Relaxed surfaces of BaB2C16 (C2/m)

Miller indices refer to the conventional cell with roughly a = 13.1 Å, b = 7.5 Å, c = 6.8 Å, beta = 129.6°. A slab's termination, or an adsorbate's site, needn't be the most stable one. Unless it was free, the lattice is the bulk crystal's, which may come from another functional.

A (001) slab (6 B, 3 Ba and 48 C atoms), relaxed in r2SCAN with the first 19 atoms held:
57
Lattice="7.5191 0 0 3.7596 6.5292 0 0 0 28.9646" pbc="T T F"
Ba 7.519 4.193 13.109
B 3.76 4.753 15.57
C 5.043 5.503 15.648
C 9.995 5.503 15.648
C 1.271 0.414 15.681
C 6.248 0.414 15.681
C 2.511 1.149 15.725
C 5.008 1.149 15.725
C 7.519 1.13 15.683
C 2.511 2.563 15.701
C 5.008 2.563 15.701
C 7.519 2.582 15.743
C 3.76 3.252 15.667
C 6.248 3.298 15.745
C 8.791 3.298 15.745
C 3.76 0.46 15.76
C 6.235 4.738 15.778
C 8.803 4.738 15.778
B 7.519 5.488 15.856
Ba 3.76 2.552 8.153
B 7.519 2.915 10.306
C 1.248 0.725 10.447
C 6.271 0.725 10.447
C 7.519 1.415 10.406
C 6.234 3.666 10.403
C 8.804 3.666 10.403
C 6.248 5.107 10.436
C 8.79 5.107 10.436
C 7.519 5.822 10.435
C 3.76 0.743 10.511
C 2.487 1.46 10.525
C 5.032 1.46 10.525
C 3.76 5.148 10.532
C 5.009 5.84 10.478
C 10.029 5.84 10.478
C 2.474 2.903 10.601
C 5.045 2.903 10.601
B 3.76 3.655 10.72
Ba 3.76 6.069 18.389
B 3.76 0.14 20.897
C 2.472 0.891 20.921
C 5.047 0.891 20.921
C 2.488 2.324 20.929
C 5.031 2.324 20.929
C 3.76 3.035 20.931
C 6.269 3.059 20.938
C 8.77 3.059 20.938
C 6.272 4.476 20.924
C 8.766 4.476 20.924
C 7.519 5.163 20.906
C 1.287 0.125 21.001
C 6.232 0.125 21.001
C 7.519 2.375 20.966
C 3.76 4.492 20.975
C 5.033 5.21 20.973
C 10.005 5.21 20.973
B 7.519 0.876 21.07

A (001) slab (6 B, 3 Ba and 48 C atoms), relaxed in r2SCAN with the first 19 atoms held:
57
Lattice="7.5191 0 0 3.7596 6.5292 0 0 0 28.9646" pbc="T T F"
Ba 7.519 4.193 13.109
B 3.76 4.753 15.57
C 5.043 5.503 15.648
C 9.995 5.503 15.648
C 1.271 0.414 15.681
C 6.248 0.414 15.681
C 2.511 1.149 15.725
C 5.008 1.149 15.725
C 7.519 1.13 15.683
C 2.511 2.563 15.701
C 5.008 2.563 15.701
C 7.519 2.582 15.743
C 3.76 3.252 15.667
C 6.248 3.298 15.745
C 8.791 3.298 15.745
C 3.76 0.46 15.76
C 6.235 4.738 15.778
C 8.803 4.738 15.778
B 7.519 5.488 15.856
Ba 3.76 2.528 8.071
B 7.519 2.98 10.291
C 1.248 0.789 10.434
C 6.271 0.789 10.434
C 7.519 1.479 10.392
C 6.235 3.731 10.385
C 8.803 3.731 10.385
C 6.249 5.17 10.427
C 8.79 5.17 10.427
C 7.519 5.885 10.428
C 3.76 0.807 10.492
C 2.488 1.524 10.498
C 5.031 1.524 10.498
C 3.76 5.215 10.508
C 5.008 5.904 10.464
C 10.03 5.904 10.464
C 2.475 2.967 10.557
C 5.044 2.967 10.557
B 3.76 3.718 10.662
Ba 3.76 6.068 18.388
B 3.76 0.141 20.897
C 2.474 0.89 20.922
C 5.046 0.89 20.922
C 2.489 2.323 20.931
C 5.03 2.323 20.931
C 3.76 3.037 20.932
C 6.269 3.059 20.942
C 8.769 3.059 20.942
C 6.272 4.475 20.928
C 8.766 4.475 20.928
C 7.519 5.163 20.91
C 1.287 0.123 21.004
C 6.232 0.123 21.004
C 7.519 2.374 20.97
C 3.76 4.49 20.977
C 5.032 5.211 20.977
C 10.006 5.211 20.977
B 7.519 0.873 21.074
